Relaxed surfaces of NbPSe (Immm)

Miller indices refer to the conventional cell with roughly a = 3.5 Å, b = 4.8 Å, c = 12.3 Å. A slab's termination, or an adsorbate's site, needn't be the most stable one. Unless it was free, the lattice is the bulk crystal's, which may come from another functional.

A (011) slab (4 Nb, 4 P and 4 Se atoms), relaxed in RPBE:
12
Lattice="3.5136 0 0 1.7568 6.7428 0 0 0 21.9586" pbc="T T F"
Se 3.514 4.093 7.224
P 3.514 0.507 7.501
Nb 1.757 2.313 8.239
Nb 3.514 6.199 9.201
P 3.514 1.31 9.868
Se 1.757 4.267 10.025
Se 3.514 6.026 11.933
P 3.514 2.24 12.091
Nb 1.757 4.093 12.758
Nb 1.757 1.237 13.72
P 3.514 3.042 14.457
Se 1.757 6.199 14.734

A (011) slab with O added as an adsorbate (8 Nb, 1 O, 8 P and 8 Se atoms), relaxed in RPBE with the first 12 atoms held:
25
Lattice="1.7568 6.7428 0 -7.0271 0 0 0 0 21.9586" pbc="T T F"
Se -3.514 4.093 5.974
Se 0 4.093 5.974
P -3.514 0.507 6.251
P 0 0.507 6.251
Nb -5.27 2.313 6.989
Nb -1.757 2.313 6.989
Nb -3.514 6.199 7.951
Nb 0 6.199 7.951
P -3.514 1.31 8.618
P 0 1.31 8.618
Se -5.27 4.267 8.775
Se -1.757 4.267 8.775
Se -0.011 6.044 10.645
Se -3.504 5.982 10.681
P 0 2.109 10.809
P -3.509 2.333 10.826
Nb -1.754 4.144 11.54
Nb -5.269 4.163 11.562
Nb -5.195 1.225 12.459
Nb -1.838 1.21 12.474
O 0.021 4.035 12.857
P -3.516 3.07 13.221
Se -1.812 6.182 13.466
P 0.007 2.503 13.626
Se -5.235 6.337 13.597

A (011) slab with O added as an adsorbate (8 Nb, 1 O, 8 P and 8 Se atoms), relaxed in RPBE with the first 12 atoms held:
25
Lattice="1.7568 6.7428 0 -7.0271 0 0 0 0 21.9586" pbc="T T F"
Se -3.514 4.093 5.974
Se 0 4.093 5.974
P -3.514 0.507 6.251
P 0 0.507 6.251
Nb -5.27 2.313 6.989
Nb -1.757 2.313 6.989
Nb -3.514 6.199 7.951
Nb 0 6.199 7.951
P -3.514 1.31 8.618
P 0 1.31 8.618
Se -5.27 4.267 8.775
Se -1.757 4.267 8.775
Se -3.543 6.121 10.699
Se 0.017 6.087 10.68
P -3.486 2.301 10.909
P -0.033 2.316 10.934
Nb -5.25 4.099 11.483
Nb -1.786 4.223 11.468
Nb -1.766 1.278 12.501
P -0.123 3.249 13.139
P -3.41 3.254 13.166
Nb -5.294 1.336 13.359
Se -5.347 6.119 13.531
Se -1.699 6.158 13.539
O -5.3 1.628 15.04

A (011) slab with O added as an adsorbate (8 Nb, 1 O, 8 P and 8 Se atoms), relaxed in RPBE with the first 12 atoms held:
25
Lattice="1.7568 6.7428 0 -7.0271 0 0 0 0 21.9586" pbc="T T F"
Se -3.514 4.093 5.974
Se 0 4.093 5.974
P -3.514 0.507 6.251
P 0 0.507 6.251
Nb -5.27 2.313 6.989
Nb -1.757 2.313 6.989
Nb -3.514 6.199 7.951
Nb 0 6.199 7.951
P -3.514 1.31 8.618
P 0 1.31 8.618
Se -5.27 4.267 8.775
Se -1.757 4.267 8.775
Se -3.507 6.027 10.688
Se -0.002 6.02 10.679
P -3.515 2.224 10.8
P 0.001 2.234 10.866
Nb -5.232 4.116 11.519
Nb -1.791 4.096 11.501
Nb -5.227 1.233 12.489
Nb -1.798 1.222 12.485
P 0 3.042 13.207
P -3.51 3.053 13.255
Se -5.265 6.209 13.489
Se -1.757 6.177 13.458
O -3.493 3.338 14.748

A (011) slab (8 Nb, 8 P and 8 Se atoms), relaxed in RPBE with the first 12 atoms held:
24
Lattice="1.7568 6.7428 0 -7.0271 0 0 0 0 21.9586" pbc="T T F"
Se -3.514 4.093 5.974
Se 0 4.093 5.974
P -3.514 0.507 6.251
P 0 0.507 6.251
Nb -5.27 2.313 6.989
Nb -1.757 2.313 6.989
Nb -3.514 6.199 7.951
Nb 0 6.199 7.951
P -3.514 1.31 8.618
P 0 1.31 8.618
Se -5.27 4.267 8.775
Se -1.757 4.267 8.775
Se -3.508 6.044 10.676
Se -0.002 6.012 10.693
P -3.513 2.229 10.819
P 0 2.258 10.87
Nb -5.205 4.104 11.51
Nb -1.822 4.093 11.503
Nb -5.219 1.248 12.472
Nb -1.806 1.239 12.474
P -3.513 3.046 13.234
P 0 3.048 13.176
Se -5.263 6.234 13.487
Se -1.765 6.179 13.482
